Relaxed crystal structures

SrMnCl4 (I41/a), relaxed in r2SCAN+U+rVV10:
{"group": "I4_1/a", "origin": 2, "cell": {"a": 6.617, "c": 14.189}, "sites": [["Sr", "4a", 0, 0.25, 0.125], ["Mn", "4b", 0, 0.25, 0.625], ["Cl", "16f", 0.1691, 0.0111, 0.2892]]}

KMnCl3 (Pm-3m), relaxed in r2SCAN+U+rVV10:
{"group": "Pm-3m", "cell": {"a": 4.992}, "sites": [["K", "1b", 0.5, 0.5, 0.5], ["Mn", "1a", 0, 0, 0], ["Cl", "3d", 0.5, 0, 0]]}

CsMnCl4 (P4/mbm), relaxed in r2SCAN+U+rVV10:
{"group": "P4/mbm", "cell": {"a": 6.881, "c": 7.608}, "sites": [["Cs", "2b", 0, 0, 0.5], ["Mn", "2d", 0, 0.5, 0], ["Cl", "4g", 0.236, 0.736, 0], ["Cl", "4f", 0, 0.5, 0.3014]]}

NaMnCl4 (P21/c), relaxed in r2SCAN+U+rVV10:
{"group": "P2_1/c", "cell": {"a": 6.844, "b": 6.085, "c": 7.093, "beta": 110.05}, "sites": [["Na", "2d", 0.5, 0, 0.5], ["Mn", "2a", 0, 0, 0], ["Cl", "4e", 0.1106, 0.2978, 0.8584], ["Cl", "4e", 0.3314, 0.8676, 0.1102]]}

KMnCl4 (P21/c), relaxed in r2SCAN+U+rVV10:
{"group": "P2_1/c", "cell": {"a": 7.317, "b": 6.313, "c": 7.048, "beta": 103.27}, "sites": [["K", "2d", 0.5, 0, 0.5], ["Mn", "2a", 0, 0, 0], ["Cl", "4e", 0.0767, 0.3032, 0.8488], ["Cl", "4e", 0.3093, 0.91, 0.07]]}

AgMnCl4 (P21/c), relaxed in r2SCAN+U+rVV10:
{"group": "P2_1/c", "cell": {"a": 7.019, "b": 6.053, "c": 6.858, "beta": 113.06}, "sites": [["Ag", "2d", 0.5, 0, 0.5], ["Mn", "2a", 0, 0, 0], ["Cl", "4e", 0.121, 0.3134, 0.8589], ["Cl", "4e", 0.3514, 0.8406, 0.1284]]}

MnTi2Cl6 (P-31m), relaxed in r2SCAN+U+rVV10:
{"group": "P-31m", "cell": {"a": 6.421, "c": 5.785}, "sites": [["Mn", "1a", 0, 0, 0], ["Ti", "2c", "1/3", "2/3", 0], ["Cl", "6k", 0.3312, 0, 0.2405]]}
